Relaxed structures: Pnma GeS(001) on R3m GeTe(11-20)

2 cells of GeS(001) on 3 of GeTe(11-20), with [010] along [1-100]; the film is strained by +2.2% and +0.4% in the plane and −0.8% along its normal. The learned potential PET-MAD placed the film on the substrate, for up to three pairs of terminations. DFT then relaxed up to 6 Å on each side of the interface, with the rest of the substrate held and the rest of the film rigid, and the same atoms of each slab alone.

The strained slab of Pnma GeS(001) alone (40 Ge and 40 S atoms), relaxed in r2SCAN+rVV10:
80
Lattice="-4.0385 6.0019 0 -8.92 -6.0019 0 0 0 35.84" pbc="T T F"
Ge -3.002 -0.701 6.831
Ge -5.022 2.3 6.832
S -1.27 0.466 8.035
S -3.289 3.467 8.036
S -4.804 0.267 8.133
S -6.823 3.268 8.134
Ge -6.83 -1.097 8.54
Ge -8.849 1.904 8.54
Ge -2.508 1.812 9.655
Ge -4.528 4.813 9.654
S -5.635 -2.473 10.128
S -7.654 0.529 10.128
S -9.452 -2.861 10.159
S -11.472 0.14 10.159
Ge -3.643 -1.131 10.83
Ge -5.662 1.87 10.83
Ge -8.184 -4.187 11.757
Ge -10.203 -1.186 11.757
S -4.949 0.17 12.403
S -6.968 3.17 12.403
S -1.206 0.505 12.477
S -3.225 3.506 12.477
Ge -6.906 -1.155 13.025
Ge -8.925 1.846 13.025
Ge -2.45 1.845 14.074
Ge -4.469 4.846 14.074
S -5.656 -2.485 14.619
S -7.675 0.516 14.619
S -9.4 -2.818 14.667
S -11.42 0.183 14.667
Ge -3.686 -1.15 15.216
Ge -5.706 1.851 15.216
Ge -8.15 -4.154 16.255
Ge -10.17 -1.153 16.255
S -4.938 0.186 16.805
S -6.958 3.187 16.805
S -1.199 0.51 16.85
S -3.219 3.511 16.85
Ge -6.906 -1.155 17.397
Ge -8.925 1.846 17.397
Ge -2.45 1.845 18.447
Ge -4.469 4.846 18.447
S -9.4 -2.818 19.039
S -5.656 -2.485 18.991
S -11.42 0.183 19.039
S -7.675 0.516 18.991
Ge -3.686 -1.15 19.588
Ge -5.706 1.851 19.588
Ge -8.15 -4.154 20.627
Ge -10.17 -1.153 20.627
S -4.938 0.186 21.178
S -1.199 0.51 21.223
S -6.958 3.187 21.178
S -3.219 3.511 21.223
Ge -6.906 -1.155 21.769
Ge -8.925 1.846 21.769
Ge -2.45 1.845 22.819
Ge -4.469 4.846 22.819
S -9.406 -2.83 23.437
S -5.656 -2.485 23.364
S -11.425 0.171 23.437
S -7.675 0.516 23.364
Ge -3.715 -1.18 24.091
Ge -5.734 1.821 24.091
Ge -8.103 -4.131 25.012
Ge -10.122 -1.13 25.012
S -4.994 0.14 25.678
S -1.156 0.545 25.738
S -7.014 3.141 25.678
S -3.175 3.546 25.738
Ge -6.973 -1.192 26.198
Ge -8.992 1.809 26.198
Ge -2.379 1.902 27.318
Ge -4.399 4.903 27.318
S -9.287 -2.75 27.78
S -5.742 -2.539 27.805
S -11.306 0.251 27.78
S -7.761 0.462 27.805
Ge -7.453 -3.698 29.058
Ge -9.472 -0.697 29.058
